Relaxed structures from a DFT study of an SnS-type monolayer of GeSe

They can include metastable forms, forms that only their symmetry keeps from distorting, and reference structures, such as a clean host or a free molecule. Many lattices were held, and may come from another functional.

A free-standing sheet (2 Ge and 2 Se atoms), relaxed in r2SCAN+rVV10 with the lattice free:
4
Lattice="4.0177 0 0 0 4.0177 0 0 0 17" pbc="T T F"
Se 0.183 0 7.194
Ge 2.191 2.009 7.327
Ge 0.183 0 9.673
Se 2.191 2.009 9.806

A free-standing sheet (2 Ge and 2 Se atoms), relaxed in r2SCAN+rVV10 with the lattice free:
4
Lattice="4.0628 0.0291 0 0.0291 4.0628 0 0 0 17" pbc="T T F"
Se 0.105 3.955 7.226
Ge 2.34 2.156 7.295
Ge 0.294 0.111 9.705
Se 2.121 1.938 9.774

A free-standing sheet (2 Ge and 2 Se atoms), relaxed in r2SCAN:
4
Lattice="4.7529 0 0 0 3.7529 0 0 0 17" pbc="T T F"
Se 0.216 0 7.222
Ge 2.592 1.876 7.361
Ge 0.216 0 9.639
Se 2.592 1.876 9.778

A free-standing sheet (2 Ge and 2 Se atoms), relaxed in r2SCAN:
4
Lattice="4.7529 0 0 0 3.7529 0 0 0 17" pbc="T T F"
Ge 2.917 1.877 7.17
Se 4.644 0 7.339
Se 2.268 1.877 9.619
Ge 0.541 0 9.788

A free-standing sheet (2 Ge and 2 Se atoms), relaxed in r2SCAN:
4
Lattice="4.7529 0 0 0 3.7529 0 0 0 17" pbc="T T F"
Ge 2.058 1.876 7.155
Se 0.296 0 7.33
Se 2.512 1.876 9.67
Ge 0.751 0 9.845

A free-standing sheet (2 Ge and 2 Se atoms), relaxed in r2SCAN with the lattice free:
4
Lattice="4.035 0 0 0 4.035 0 0 0 17" pbc="T T F"
Se 0.183 0 7.197
Ge 2.201 2.017 7.326
Ge 0.183 0 9.674
Se 2.201 2.017 9.803

A free-standing sheet (2 Ge and 2 Se atoms), relaxed in r2SCAN with the lattice free:
4
Lattice="4.0878 0.0349 0 0.0349 4.0878 0 0 0 17" pbc="T T F"
Se 0.103 3.972 7.236
Ge 2.365 2.181 7.287
Ge 0.303 0.119 9.713
Se 2.13 1.945 9.764

A free-standing sheet (2 Ge and 2 Se atoms), relaxed in r2SCAN:
4
Lattice="4.7529 0 0 0 3.7529 0 0 0 17" pbc="T T F"
Ge 2.592 2.043 7.338
Se 0.216 3.586 7.256
Ge 0.216 0.167 9.662
Se 2.592 1.71 9.744

A free-standing sheet (2 Ge and 2 Se atoms), relaxed in r2SCAN while held at one point of the path of reversal:
4
Lattice="4.7529 0 0 0 3.7529 0 0 0 17" pbc="T T F"
Ge 2.062 1.876 7.14
Se 0.299 3.752 7.303
Se 2.509 1.876 9.655
Ge 0.746 0.002 9.818

A free-standing sheet (2 Ge and 2 Se atoms), relaxed in PBEsol with the lattice free:
4
Lattice="3.9769 0 0 0 3.9769 0 0 0 17" pbc="T T F"
Se 0.181 0 7.16
Ge 2.169 1.988 7.348
Ge 0.181 0 9.652
Se 2.169 1.988 9.84

A free-standing sheet (2 Ge and 2 Se atoms), relaxed in PBEsol with the lattice free:
4
Lattice="3.9949 0.0127 0 0.0127 3.9949 0 0 0 17" pbc="T T F"
Se 0.126 3.927 7.171
Ge 2.254 2.073 7.337
Ge 0.25 0.069 9.663
Se 2.117 1.936 9.829

A free-standing sheet (2 Ge and 2 Se atoms), relaxed in LDA with the lattice free:
4
Lattice="3.9432 0 0 0 3.9432 0 0 0 17" pbc="T T F"
Se 0.179 0 7.17
Ge 2.151 1.972 7.349
Ge 0.179 0 9.651
Se 2.151 1.972 9.83

A free-standing sheet (2 Ge and 2 Se atoms), relaxed in LDA with the lattice free:
4
Lattice="3.9591 0.011 0 0.011 3.9591 0 0 0 17" pbc="T T F"
Se 0.125 3.894 7.18
Ge 2.231 2.051 7.338
Ge 0.246 0.066 9.662
Se 2.099 1.92 9.82
